Relaxed surfaces of Y2CH (P3m1)

Miller indices refer to the conventional cell with roughly a = 3.6 Å, c = 6.0 Å. A slab's termination, or an adsorbate's site, needn't be the most stable one. Unless it was free, the lattice is the bulk crystal's, which may come from another functional.

A (0001) slab (2 C, 2 H and 4 Y atoms, net moment 0.8 μB), relaxed in r2SCAN with the first 4 atoms held:
8
Lattice="3.6504 0 0 -1.8252 3.1614 0 0 0 25.0165" pbc="T T F"
C 0 2.108 10.082
Y 0 0 11.362
H 0 0 13.654
Y 1.825 1.054 14.694
H 0 0 7.659
Y 1.825 1.054 8.693
C 0 2.108 16.191
Y 0 0 17.338
